Relaxed structures from a DFT study of an adlayer of atomic H on Ni/Si-terminated NiSi(111)

They can include metastable forms and reference structures, such as a clean host or a free molecule. Learned potentials proposed many of the starting structures, and made any amorphous part.

A slab (HNi42Si48), relaxed in rev-vdW-DF2 with the first 51 atoms held:
91
Lattice="12.2077 0 0 -3.6401 9.4845 0 0 0 22.5" pbc="T T F"
Si 10.925 0.632 6
Si 5.643 3.794 6
Si 0.36 6.955 6
Ni 10.224 2.833 6.214
Ni 4.942 5.995 6.214
Ni -0.341 9.156 6.214
Si 5.426 0.475 6.349
Si 0.144 3.637 6.349
Si 7.069 6.798 6.349
Si 1.746 1.488 6.425
Si 8.671 4.65 6.425
Si 3.389 7.811 6.425
Ni 3.874 2.291 6.56
Ni -1.409 5.453 6.56
Ni 5.516 8.614 6.56
Si 8.455 1.331 6.774
Si 3.172 4.492 6.774
Si -2.11 7.654 6.774
Ni 6.365 2.25 7.511
Ni 1.083 5.412 7.511
Ni 8.008 8.573 7.511
Ni -0.119 1.743 7.78
Ni 6.806 4.905 7.78
Ni 1.523 8.066 7.78
Si 9.998 2.662 8.517
Si 4.716 5.824 8.517
Si -0.567 8.985 8.517
Ni 2.372 1.702 8.731
Ni 9.297 4.863 8.731
Ni 4.015 8.025 8.731
Si 6.102 0.357 8.942
Si 4.499 2.505 8.866
Si 0.82 3.518 8.942
Si -0.783 5.667 8.866
Si 7.745 6.68 8.942
Si 6.142 8.828 8.866
Ni 8.229 1.16 9.077
Ni 2.947 4.321 9.077
Ni -2.336 7.483 9.077
Si 0.603 0.2 9.291
Si 7.528 3.361 9.291
Si 2.246 6.522 9.291
Ni 10.721 1.119 10.028
Ni 5.438 4.28 10.028
Ni 0.156 7.441 10.028
Ni 4.236 0.612 10.297
Ni -1.046 3.773 10.297
Ni 5.879 6.934 10.297
Si 2.147 1.531 11.033
Si 9.072 4.692 11.033
Si 3.789 7.854 11.033
Ni 6.715 0.554 11.235
Ni 1.443 3.72 11.212
Ni 8.376 6.886 11.203
Si 8.857 1.338 11.414
Si 3.574 4.517 11.42
Si -1.697 7.677 11.411
Si 5.167 2.372 11.461
Si -0.109 5.525 11.501
Ni 2.02 6.319 11.538
Si 6.813 8.69 11.499
Ni 0.379 0.008 11.573
Ni 7.315 3.171 11.572
Si -0.309 2.228 11.793
Si 6.622 5.397 11.777
Si 1.304 8.54 11.805
Ni 9.779 3.139 12.534
Ni -0.822 9.481 12.563
Ni 4.438 6.271 12.657
Ni 3.292 2.65 12.85
Ni -1.993 5.782 12.856
Ni 4.918 8.931 12.86
Si 6.537 0.279 13.632
Si 1.284 3.479 13.627
Si 8.206 6.651 13.604
Ni 5.761 2.528 13.668
Ni 0.458 5.729 13.732
Ni 7.345 8.867 13.732
Si 2.525 6.648 13.831
Si 0.907 0.076 13.948
Si 7.887 3.196 13.946
Si 9.493 1.249 14.023
Ni -0.509 1.889 13.983
Ni 6.49 5.025 13.951
Si -1.122 7.578 14.032
Ni 1.038 8.304 14.019
Si 4.301 4.33 14.112
Si 4.18 1.012 14.224
Si -1.068 4.09 14.227
Si 5.861 7.219 14.264
H 3.704 4.552 15.475

A slab (H3Ni42Si48), relaxed in rev-vdW-DF2 with the first 51 atoms held:
93
Lattice="12.2077 0 0 -3.6401 9.4845 0 0 0 22.5" pbc="T T F"
Si 10.925 0.632 6
Si 5.643 3.794 6
Si 0.36 6.955 6
Ni 10.224 2.833 6.214
Ni 4.942 5.995 6.214
Ni -0.341 9.156 6.214
Si 5.426 0.475 6.349
Si 0.144 3.637 6.349
Si 7.069 6.798 6.349
Si 1.746 1.488 6.425
Si 8.671 4.65 6.425
Si 3.389 7.811 6.425
Ni 3.874 2.291 6.56
Ni -1.409 5.453 6.56
Ni 5.516 8.614 6.56
Si 8.455 1.331 6.774
Si 3.172 4.492 6.774
Si -2.11 7.654 6.774
Ni 6.365 2.25 7.511
Ni 1.083 5.412 7.511
Ni 8.008 8.573 7.511
Ni -0.119 1.743 7.78
Ni 6.806 4.905 7.78
Ni 1.523 8.066 7.78
Si 9.998 2.662 8.517
Si 4.716 5.824 8.517
Si -0.567 8.985 8.517
Ni 2.372 1.702 8.731
Ni 9.297 4.863 8.731
Ni 4.015 8.025 8.731
Si 6.102 0.357 8.942
Si 4.499 2.505 8.866
Si 0.82 3.518 8.942
Si -0.783 5.667 8.866
Si 7.745 6.68 8.942
Si 6.142 8.828 8.866
Ni 8.229 1.16 9.077
Ni 2.947 4.321 9.077
Ni -2.336 7.483 9.077
Si 0.603 0.2 9.291
Si 7.528 3.361 9.291
Si 2.246 6.522 9.291
Ni 10.721 1.119 10.028
Ni 5.438 4.28 10.028
Ni 0.156 7.441 10.028
Ni 4.236 0.612 10.297
Ni -1.046 3.773 10.297
Ni 5.879 6.934 10.297
Si 2.147 1.531 11.033
Si 9.072 4.692 11.033
Si 3.789 7.854 11.033
Ni 6.704 0.568 11.266
Ni 1.421 3.73 11.266
Ni 8.346 6.891 11.266
Si 8.854 1.352 11.428
Si 3.572 4.513 11.428
Si -1.711 7.675 11.428
Si 5.162 2.384 11.465
Si -0.121 5.545 11.465
Si 6.804 8.707 11.465
Ni 0.382 0.009 11.584
Ni 7.307 3.171 11.584
Ni 2.024 6.332 11.584
Si -0.317 2.219 11.763
Si 6.608 5.38 11.762
Si 1.326 8.541 11.762
Ni 9.774 3.133 12.583
Ni 4.492 6.295 12.583
Ni -0.791 9.456 12.583
Ni 3.271 2.617 12.834
Ni -2.012 5.779 12.833
Ni 4.913 8.94 12.833
Si 6.515 0.256 13.669
Ni 5.738 2.493 13.676
Si 1.232 3.418 13.669
Ni 0.455 5.655 13.676
Si 8.158 6.579 13.669
Ni 7.38 8.816 13.676
Si 0.946 0.038 13.945
Ni -0.497 1.827 13.925
Si 7.871 3.2 13.945
Ni 6.428 4.989 13.925
Si 2.589 6.361 13.946
Ni 1.145 8.15 13.925
Si 9.514 1.196 14.003
Si 4.231 4.357 14.003
Si -1.051 7.519 14.003
Si 4.137 0.946 14.271
Si -1.145 4.107 14.271
Si 5.78 7.269 14.271
H 3.736 0.955 15.721
H -1.547 4.117 15.721
H 5.377 7.279 15.721

A slab (H3Ni42Si48), relaxed in rev-vdW-DF2 with the first 51 atoms held:
93
Lattice="12.2077 0 0 -3.6401 9.4845 0 0 0 22.5" pbc="T T F"
Si 10.925 0.632 6
Si 5.643 3.794 6
Si 0.36 6.955 6
Ni 10.224 2.833 6.214
Ni 4.942 5.995 6.214
Ni -0.341 9.156 6.214
Si 5.426 0.475 6.349
Si 0.144 3.637 6.349
Si 7.069 6.798 6.349
Si 1.746 1.488 6.425
Si 8.671 4.65 6.425
Si 3.389 7.811 6.425
Ni 3.874 2.291 6.56
Ni -1.409 5.453 6.56
Ni 5.516 8.614 6.56
Si 8.455 1.331 6.774
Si 3.172 4.492 6.774
Si -2.11 7.654 6.774
Ni 6.365 2.25 7.511
Ni 1.083 5.412 7.511
Ni 8.008 8.573 7.511
Ni -0.119 1.743 7.78
Ni 6.806 4.905 7.78
Ni 1.523 8.066 7.78
Si 9.998 2.662 8.517
Si 4.716 5.824 8.517
Si -0.567 8.985 8.517
Ni 2.372 1.702 8.731
Ni 9.297 4.863 8.731
Ni 4.015 8.025 8.731
Si 6.102 0.357 8.942
Si 4.499 2.505 8.866
Si 0.82 3.518 8.942
Si -0.783 5.667 8.866
Si 7.745 6.68 8.942
Si 6.142 8.828 8.866
Ni 8.229 1.16 9.077
Ni 2.947 4.321 9.077
Ni -2.336 7.483 9.077
Si 0.603 0.2 9.291
Si 7.528 3.361 9.291
Si 2.246 6.522 9.291
Ni 10.721 1.119 10.028
Ni 5.438 4.28 10.028
Ni 0.156 7.441 10.028
Ni 4.236 0.612 10.297
Ni -1.046 3.773 10.297
Ni 5.879 6.934 10.297
Si 2.147 1.531 11.033
Si 9.072 4.692 11.033
Si 3.789 7.854 11.033
Ni 1.438 3.723 11.221
Ni 8.359 6.899 11.245
Ni 6.694 0.566 11.289
Si 8.852 1.335 11.419
Si 5.16 2.388 11.417
Si 3.573 4.518 11.43
Si -1.697 7.676 11.432
Si -0.112 5.531 11.498
Ni 2.028 6.319 11.546
Si 6.81 8.707 11.476
Ni 0.386 0.008 11.582
Ni 7.313 3.169 11.572
Si 6.635 5.388 11.74
Si -0.308 2.226 11.79
Si 1.305 8.527 11.778
Ni 9.788 3.131 12.529
Ni -0.819 9.475 12.61
Ni 4.469 6.255 12.67
Ni 3.299 2.635 12.806
Ni 4.909 8.929 12.844
Ni -2 5.771 12.865
Ni 5.77 2.468 13.607
Si 1.302 3.425 13.634
Si 8.172 6.627 13.649
Si 6.492 0.229 13.677
Ni 0.497 5.691 13.713
Ni 7.362 8.847 13.694
Si 2.568 6.627 13.848
Si 7.887 3.13 13.933
Ni 6.509 4.967 13.89
Si 0.916 0.097 13.958
Si 9.508 1.212 14.012
Ni -0.514 1.878 13.98
Si -1.104 7.545 14.022
Ni 1.046 8.247 13.961
Si 4.325 4.275 14.086
Si -1.049 4.082 14.209
Si 4.109 1.033 14.291
Si 5.801 7.246 14.283
H 3.744 4.491 15.46
H 3.694 1.117 15.737
H 5.435 7.246 15.742

A slab (H3Ni42Si48), relaxed in rev-vdW-DF2 with the first 51 atoms held:
93
Lattice="12.2077 0 0 -3.6401 9.4845 0 0 0 22.5" pbc="T T F"
Si 10.925 0.632 6
Si 5.643 3.794 6
Si 0.36 6.955 6
Ni 10.224 2.833 6.214
Ni 4.942 5.995 6.214
Ni -0.341 9.156 6.214
Si 5.426 0.475 6.349
Si 0.144 3.637 6.349
Si 7.069 6.798 6.349
Si 1.746 1.488 6.425
Si 8.671 4.65 6.425
Si 3.389 7.811 6.425
Ni 3.874 2.291 6.56
Ni -1.409 5.453 6.56
Ni 5.516 8.614 6.56
Si 8.455 1.331 6.774
Si 3.172 4.492 6.774
Si -2.11 7.654 6.774
Ni 6.365 2.25 7.511
Ni 1.083 5.412 7.511
Ni 8.008 8.573 7.511
Ni -0.119 1.743 7.78
Ni 6.806 4.905 7.78
Ni 1.523 8.066 7.78
Si 9.998 2.662 8.517
Si 4.716 5.824 8.517
Si -0.567 8.985 8.517
Ni 2.372 1.702 8.731
Ni 9.297 4.863 8.731
Ni 4.015 8.025 8.731
Si 6.102 0.357 8.942
Si 4.499 2.505 8.866
Si 0.82 3.518 8.942
Si -0.783 5.667 8.866
Si 7.745 6.68 8.942
Si 6.142 8.828 8.866
Ni 8.229 1.16 9.077
Ni 2.947 4.321 9.077
Ni -2.336 7.483 9.077
Si 0.603 0.2 9.291
Si 7.528 3.361 9.291
Si 2.246 6.522 9.291
Ni 10.721 1.119 10.028
Ni 5.438 4.28 10.028
Ni 0.156 7.441 10.028
Ni 4.236 0.612 10.297
Ni -1.046 3.773 10.297
Ni 5.879 6.934 10.297
Si 2.147 1.531 11.033
Si 9.072 4.692 11.033
Si 3.789 7.854 11.033
Ni 6.715 0.555 11.24
Ni 1.424 3.734 11.248
Ni 8.356 6.895 11.245
Si 8.858 1.352 11.426
Si 3.569 4.509 11.437
Si -1.705 7.677 11.415
Si 5.162 2.372 11.468
Si -0.114 5.543 11.476
Ni 2.026 6.32 11.547
Si 6.806 8.707 11.461
Ni 0.377 0.01 11.577
Ni 7.316 3.173 11.579
Si 6.626 5.385 11.745
Si -0.303 2.224 11.76
Si 1.308 8.539 11.803
Ni 9.79 3.138 12.576
Ni -0.808 9.473 12.555
Ni 4.452 6.26 12.672
Ni -2.002 5.787 12.835
Ni 4.921 8.93 12.833
Ni 3.277 2.644 12.863
Si 6.547 0.258 13.636
Si 8.167 6.604 13.648
Ni 5.774 2.504 13.671
Si 1.24 3.455 13.66
Ni 0.471 5.712 13.687
Ni 7.363 8.824 13.677
Si 2.541 6.639 13.843
Si 0.923 0.029 13.938
Ni -0.486 1.839 13.922
Ni 6.485 4.982 13.896
Si 9.522 1.205 13.999
Si 7.904 3.19 13.956
Si -1.097 7.546 14.02
Ni 1.051 8.291 14.016
Si 4.298 4.311 14.114
Si 4.185 1 14.221
Si -1.126 4.12 14.267
Si 5.791 7.251 14.283
H 3.726 4.545 15.488
H -1.519 4.125 15.719
H 5.42 7.268 15.74

A slab (H3Ni42Si48), relaxed in rev-vdW-DF2 with the first 51 atoms held:
93
Lattice="12.2077 0 0 -3.6401 9.4845 0 0 0 22.5" pbc="T T F"
Si 10.925 0.632 6
Si 5.643 3.794 6
Si 0.36 6.955 6
Ni 10.224 2.833 6.214
Ni 4.942 5.995 6.214
Ni -0.341 9.156 6.214
Si 5.426 0.475 6.349
Si 0.144 3.637 6.349
Si 7.069 6.798 6.349
Si 1.746 1.488 6.425
Si 8.671 4.65 6.425
Si 3.389 7.811 6.425
Ni 3.874 2.291 6.56
Ni -1.409 5.453 6.56
Ni 5.516 8.614 6.56
Si 8.455 1.331 6.774
Si 3.172 4.492 6.774
Si -2.11 7.654 6.774
Ni 6.365 2.25 7.511
Ni 1.083 5.412 7.511
Ni 8.008 8.573 7.511
Ni -0.119 1.743 7.78
Ni 6.806 4.905 7.78
Ni 1.523 8.066 7.78
Si 9.998 2.662 8.517
Si 4.716 5.824 8.517
Si -0.567 8.985 8.517
Ni 2.372 1.702 8.731
Ni 9.297 4.863 8.731
Ni 4.015 8.025 8.731
Si 6.102 0.357 8.942
Si 4.499 2.505 8.866
Si 0.82 3.518 8.942
Si -0.783 5.667 8.866
Si 7.745 6.68 8.942
Si 6.142 8.828 8.866
Ni 8.229 1.16 9.077
Ni 2.947 4.321 9.077
Ni -2.336 7.483 9.077
Si 0.603 0.2 9.291
Si 7.528 3.361 9.291
Si 2.246 6.522 9.291
Ni 10.721 1.119 10.028
Ni 5.438 4.28 10.028
Ni 0.156 7.441 10.028
Ni 4.236 0.612 10.297
Ni -1.046 3.773 10.297
Ni 5.879 6.934 10.297
Si 2.147 1.531 11.033
Si 9.072 4.692 11.033
Si 3.789 7.854 11.033
Ni 6.707 0.568 11.248
Ni 1.451 3.726 11.208
Ni 8.338 6.895 11.28
Si 8.852 1.353 11.425
Si 3.587 4.528 11.421
Si -1.709 7.659 11.434
Si 6.802 8.713 11.433
Si 5.17 2.381 11.463
Ni 7.305 3.157 11.54
Si -0.115 5.53 11.504
Ni 0.393 0.011 11.58
Ni 2.025 6.335 11.582
Si -0.301 2.234 11.775
Si 6.596 5.371 11.775
Si 1.33 8.543 11.764
Ni 4.466 6.318 12.61
Ni -0.783 9.459 12.578
Ni 9.737 3.099 12.65
Ni 3.294 2.616 12.823
Ni 4.924 8.97 12.815
Ni -2.019 5.76 12.867
Si 1.291 3.456 13.607
Ni 7.408 8.822 13.621
Si 6.531 0.264 13.656
Ni 5.763 2.528 13.672
Ni 0.443 5.678 13.73
Si 8.132 6.581 13.671
Si 7.829 3.439 13.835
Ni -0.447 1.852 13.946
Ni 1.13 8.175 13.926
Si 0.955 0.037 13.955
Si 4.191 4.369 14.001
Ni 6.338 5.093 13.957
Si 2.569 6.409 13.96
Si -1.069 7.545 14.008
Si 9.586 1.124 14.11
Si 4.161 0.962 14.267
Si -1.058 4.051 14.261
Si 5.75 7.367 14.288
H 9.002 1.324 15.482
H 3.767 0.983 15.719
H 5.344 7.43 15.736

A slab (H6Ni42Si48), relaxed in rev-vdW-DF2 with the first 51 atoms held:
96
Lattice="12.2077 0 0 -3.6401 9.4845 0 0 0 22.5" pbc="T T F"
Si 10.925 0.632 6
Si 5.643 3.794 6
Si 0.36 6.955 6
Ni 10.224 2.833 6.214
Ni 4.942 5.995 6.214
Ni -0.341 9.156 6.214
Si 5.426 0.475 6.349
Si 0.144 3.637 6.349
Si 7.069 6.798 6.349
Si 1.746 1.488 6.425
Si 8.671 4.65 6.425
Si 3.389 7.811 6.425
Ni 3.874 2.291 6.56
Ni -1.409 5.453 6.56
Ni 5.516 8.614 6.56
Si 8.455 1.331 6.774
Si 3.172 4.492 6.774
Si -2.11 7.654 6.774
Ni 6.365 2.25 7.511
Ni 1.083 5.412 7.511
Ni 8.008 8.573 7.511
Ni -0.119 1.743 7.78
Ni 6.806 4.905 7.78
Ni 1.523 8.066 7.78
Si 9.998 2.662 8.517
Si 4.716 5.824 8.517
Si -0.567 8.985 8.517
Ni 2.372 1.702 8.731
Ni 9.297 4.863 8.731
Ni 4.015 8.025 8.731
Si 6.102 0.357 8.942
Si 4.499 2.505 8.866
Si 0.82 3.518 8.942
Si -0.783 5.667 8.866
Si 7.745 6.68 8.942
Si 6.142 8.828 8.866
Ni 8.229 1.16 9.077
Ni 2.947 4.321 9.077
Ni -2.336 7.483 9.077
Si 0.603 0.2 9.291
Si 7.528 3.361 9.291
Si 2.246 6.522 9.291
Ni 10.721 1.119 10.028
Ni 5.438 4.28 10.028
Ni 0.156 7.441 10.028
Ni 4.236 0.612 10.297
Ni -1.046 3.773 10.297
Ni 5.879 6.934 10.297
Si 2.147 1.531 11.033
Si 9.072 4.692 11.033
Si 3.789 7.854 11.033
Ni 1.436 3.747 11.199
Ni 6.699 0.573 11.267
Ni 8.354 6.907 11.267
Si 8.848 1.356 11.44
Si 5.16 2.389 11.445
Si 3.575 4.518 11.429
Si -1.7 7.68 11.431
Si 6.801 8.719 11.409
Ni 7.312 3.166 11.544
Si -0.116 5.55 11.481
Ni 0.391 0.045 11.623
Ni 2.024 6.324 11.553
Si -0.282 2.244 11.737
Si 6.623 5.378 11.747
Si 1.313 8.537 11.777
Ni -0.801 9.475 12.6
Ni 9.782 3.087 12.675
Ni 4.439 6.264 12.674
Ni 3.278 2.642 12.814
Ni -2.002 5.765 12.846
Ni 4.923 8.95 12.816
Ni 5.801 2.503 13.629
Si 1.289 3.542 13.578
Si 8.139 6.532 13.648
Ni 7.371 8.758 13.597
Si 6.519 0.248 13.662
Ni 0.479 5.723 13.705
Ni -0.377 1.794 13.895
Si 7.872 3.394 13.858
Ni 6.384 5.041 13.9
Si 2.558 6.652 13.857
Si -1.066 7.523 14.022
Ni 1.063 8.274 13.957
Si -2.728 9.324 13.99
Si 9.615 1.107 14.091
Si 4.264 4.265 14.121
Si 4.124 1.051 14.278
Si -1.092 4.097 14.28
Si 5.743 7.304 14.292
H 0.844 1.244 14.884
H 9.079 1.307 15.485
H 3.658 4.477 15.485
H 3.722 1.126 15.73
H -1.426 4.095 15.747
H 5.356 7.369 15.746

A slab (H6Ni42Si48), relaxed in rev-vdW-DF2 with the first 51 atoms held:
96
Lattice="12.2077 0 0 -3.6401 9.4845 0 0 0 22.5" pbc="T T F"
Si 10.925 0.632 6
Si 5.643 3.794 6
Si 0.36 6.955 6
Ni 10.224 2.833 6.214
Ni 4.942 5.995 6.214
Ni -0.341 9.156 6.214
Si 5.426 0.475 6.349
Si 0.144 3.637 6.349
Si 7.069 6.798 6.349
Si 1.746 1.488 6.425
Si 8.671 4.65 6.425
Si 3.389 7.811 6.425
Ni 3.874 2.291 6.56
Ni -1.409 5.453 6.56
Ni 5.516 8.614 6.56
Si 8.455 1.331 6.774
Si 3.172 4.492 6.774
Si -2.11 7.654 6.774
Ni 6.365 2.25 7.511
Ni 1.083 5.412 7.511
Ni 8.008 8.573 7.511
Ni -0.119 1.743 7.78
Ni 6.806 4.905 7.78
Ni 1.523 8.066 7.78
Si 9.998 2.662 8.517
Si 4.716 5.824 8.517
Si -0.567 8.985 8.517
Ni 2.372 1.702 8.731
Ni 9.297 4.863 8.731
Ni 4.015 8.025 8.731
Si 6.102 0.357 8.942
Si 4.499 2.505 8.866
Si 0.82 3.518 8.942
Si -0.783 5.667 8.866
Si 7.745 6.68 8.942
Si 6.142 8.828 8.866
Ni 8.229 1.16 9.077
Ni 2.947 4.321 9.077
Ni -2.336 7.483 9.077
Si 0.603 0.2 9.291
Si 7.528 3.361 9.291
Si 2.246 6.522 9.291
Ni 10.721 1.119 10.028
Ni 5.438 4.28 10.028
Ni 0.156 7.441 10.028
Ni 4.236 0.612 10.297
Ni -1.046 3.773 10.297
Ni 5.879 6.934 10.297
Si 2.147 1.531 11.033
Si 9.072 4.692 11.033
Si 3.789 7.854 11.033
Ni 6.708 0.58 11.24
Ni 1.425 3.741 11.24
Ni 8.351 6.903 11.24
Si 8.859 1.352 11.442
Si 5.167 2.391 11.448
Si 3.577 4.514 11.442
Si -0.116 5.553 11.448
Si -1.706 7.675 11.442
Si 6.809 8.714 11.448
Ni 0.395 0.001 11.543
Ni 7.32 3.163 11.543
Ni 2.037 6.324 11.543
Si -0.296 2.217 11.752
Si 6.629 5.379 11.752
Si 1.347 8.54 11.752
Ni 9.739 3.111 12.675
Ni 4.457 6.272 12.675
Ni -0.826 9.434 12.676
Ni 3.287 2.629 12.82
Ni -1.996 5.79 12.82
Ni 4.93 8.952 12.82
Si 6.527 0.263 13.636
Ni 5.801 2.515 13.633
Si 1.245 3.424 13.636
Ni 0.518 5.677 13.633
Si 8.17 6.586 13.636
Ni 7.443 8.839 13.632
Si 0.929 0.284 13.863
Ni -0.539 1.928 13.911
Si 7.854 3.446 13.862
Ni 6.385 5.089 13.911
Si 2.571 6.607 13.863
Ni 1.103 8.251 13.911
Si 9.556 1.109 14.122
Si 4.273 4.27 14.122
Si -1.01 7.431 14.122
Si 4.147 1.027 14.29
Si -1.136 4.189 14.29
Si 5.789 7.35 14.29
H 8.959 1.307 15.491
H 3.676 4.468 15.491
H -1.605 7.629 15.492
H 3.772 1.085 15.748
H -1.511 4.246 15.748
H 5.413 7.409 15.748

A slab (H6Ni42Si48), relaxed in rev-vdW-DF2 with the first 51 atoms held:
96
Lattice="12.2077 0 0 -3.6401 9.4845 0 0 0 22.5" pbc="T T F"
Si 10.925 0.632 6
Si 5.643 3.794 6
Si 0.36 6.955 6
Ni 10.224 2.833 6.214
Ni 4.942 5.995 6.214
Ni -0.341 9.156 6.214
Si 5.426 0.475 6.349
Si 0.144 3.637 6.349
Si 7.069 6.798 6.349
Si 1.746 1.488 6.425
Si 8.671 4.65 6.425
Si 3.389 7.811 6.425
Ni 3.874 2.291 6.56
Ni -1.409 5.453 6.56
Ni 5.516 8.614 6.56
Si 8.455 1.331 6.774
Si 3.172 4.492 6.774
Si -2.11 7.654 6.774
Ni 6.365 2.25 7.511
Ni 1.083 5.412 7.511
Ni 8.008 8.573 7.511
Ni -0.119 1.743 7.78
Ni 6.806 4.905 7.78
Ni 1.523 8.066 7.78
Si 9.998 2.662 8.517
Si 4.716 5.824 8.517
Si -0.567 8.985 8.517
Ni 2.372 1.702 8.731
Ni 9.297 4.863 8.731
Ni 4.015 8.025 8.731
Si 6.102 0.357 8.942
Si 4.499 2.505 8.866
Si 0.82 3.518 8.942
Si -0.783 5.667 8.866
Si 7.745 6.68 8.942
Si 6.142 8.828 8.866
Ni 8.229 1.16 9.077
Ni 2.947 4.321 9.077
Ni -2.336 7.483 9.077
Si 0.603 0.2 9.291
Si 7.528 3.361 9.291
Si 2.246 6.522 9.291
Ni 10.721 1.119 10.028
Ni 5.438 4.28 10.028
Ni 0.156 7.441 10.028
Ni 4.236 0.612 10.297
Ni -1.046 3.773 10.297
Ni 5.879 6.934 10.297
Si 2.147 1.531 11.033
Si 9.072 4.692 11.033
Si 3.789 7.854 11.033
Ni 6.709 0.577 11.221
Ni 1.438 3.748 11.225
Ni 8.344 6.898 11.287
Si 8.848 1.364 11.429
Si 3.58 4.521 11.423
Si -0.126 5.554 11.448
Si -1.71 7.679 11.43
Si 6.798 8.717 11.411
Si 5.156 2.388 11.477
Ni 0.39 0.043 11.626
Ni 7.296 3.163 11.553
Ni 2.017 6.365 11.622
Si -0.294 2.237 11.743
Si 6.595 5.374 11.771
Si 1.335 8.561 11.763
Ni 4.474 6.308 12.583
Ni -0.765 9.456 12.59
Ni 9.755 3.089 12.674
Ni 3.269 2.625 12.84
Ni -2.012 5.766 12.836
Ni 4.917 8.969 12.808
Si 6.557 0.373 13.598
Si 1.243 3.474 13.598
Ni 7.381 8.758 13.595
Ni 5.758 2.557 13.695
Ni 0.409 5.646 13.671
Si 8.13 6.53 13.669
Ni -0.387 1.761 13.899
Si 7.853 3.447 13.852
Ni 1.19 8.142 13.944
Si 4.201 4.368 14.045
Ni 6.339 5.077 13.95
Si 2.555 6.203 13.962
Si -1.022 7.505 14.018
Si -2.698 9.3 13.984
Si 9.61 1.108 14.091
Si 4.155 0.97 14.264
Si -1.14 4.062 14.29
Si 5.718 7.34 14.274
H 2.504 7.659 14.805
H 0.839 1.185 14.9
H 9.035 1.311 15.47
H 3.791 0.985 15.725
H 5.296 7.418 15.719
H -1.495 4.079 15.751

A slab (H6Ni42Si48), relaxed in rev-vdW-DF2 with the first 51 atoms held:
96
Lattice="12.2077 0 0 -3.6401 9.4845 0 0 0 22.5" pbc="T T F"
Si 10.925 0.632 6
Si 5.643 3.794 6
Si 0.36 6.955 6
Ni 10.224 2.833 6.214
Ni 4.942 5.995 6.214
Ni -0.341 9.156 6.214
Si 5.426 0.475 6.349
Si 0.144 3.637 6.349
Si 7.069 6.798 6.349
Si 1.746 1.488 6.425
Si 8.671 4.65 6.425
Si 3.389 7.811 6.425
Ni 3.874 2.291 6.56
Ni -1.409 5.453 6.56
Ni 5.516 8.614 6.56
Si 8.455 1.331 6.774
Si 3.172 4.492 6.774
Si -2.11 7.654 6.774
Ni 6.365 2.25 7.511
Ni 1.083 5.412 7.511
Ni 8.008 8.573 7.511
Ni -0.119 1.743 7.78
Ni 6.806 4.905 7.78
Ni 1.523 8.066 7.78
Si 9.998 2.662 8.517
Si 4.716 5.824 8.517
Si -0.567 8.985 8.517
Ni 2.372 1.702 8.731
Ni 9.297 4.863 8.731
Ni 4.015 8.025 8.731
Si 6.102 0.357 8.942
Si 4.499 2.505 8.866
Si 0.82 3.518 8.942
Si -0.783 5.667 8.866
Si 7.745 6.68 8.942
Si 6.142 8.828 8.866
Ni 8.229 1.16 9.077
Ni 2.947 4.321 9.077
Ni -2.336 7.483 9.077
Si 0.603 0.2 9.291
Si 7.528 3.361 9.291
Si 2.246 6.522 9.291
Ni 10.721 1.119 10.028
Ni 5.438 4.28 10.028
Ni 0.156 7.441 10.028
Ni 4.236 0.612 10.297
Ni -1.046 3.773 10.297
Ni 5.879 6.934 10.297
Si 2.147 1.531 11.033
Si 9.072 4.692 11.033
Si 3.789 7.854 11.033
Ni 8.35 6.907 11.243
Ni 6.717 0.576 11.273
Ni 1.406 3.725 11.282
Si 8.864 1.364 11.405
Si 5.154 2.391 11.433
Si 3.565 4.501 11.445
Si -0.114 5.55 11.436
Si -1.705 7.676 11.434
Si 6.796 8.713 11.445
Ni 2.039 6.316 11.543
Ni -3.25 9.475 11.533
Ni 7.31 3.175 11.577
Si 6.636 5.389 11.742
Si 1.339 8.533 11.749
Si -0.332 2.198 11.799
Ni 9.787 3.151 12.56
Ni 4.486 6.252 12.666
Ni -0.835 9.43 12.672
Ni 3.27 2.623 12.828
Ni -1.98 5.793 12.803
Ni 4.937 8.954 12.874
Ni 5.763 2.461 13.622
Ni 0.521 5.664 13.626
Si 8.207 6.551 13.644
Ni 7.451 8.778 13.598
Si 6.49 0.224 13.651
Si 1.233 3.41 13.686
Si 0.916 0.284 13.833
Si 7.88 3.189 13.945
Ni 6.481 4.969 13.888
Si 2.585 6.579 13.852
Ni 1.095 8.215 13.905
Si 9.451 1.265 14.001
Ni -0.592 1.926 14.026
Si 4.309 4.262 14.106
Si -1.021 7.422 14.122
Si 4.114 0.998 14.297
Si -1.156 4.204 14.289
Si 5.84 7.255 14.274
H 10.536 1.609 15.238
H 3.746 4.481 15.486
H -1.603 7.614 15.498
H -1.601 4.332 15.721
H 5.487 7.26 15.738
H 3.727 1.058 15.75
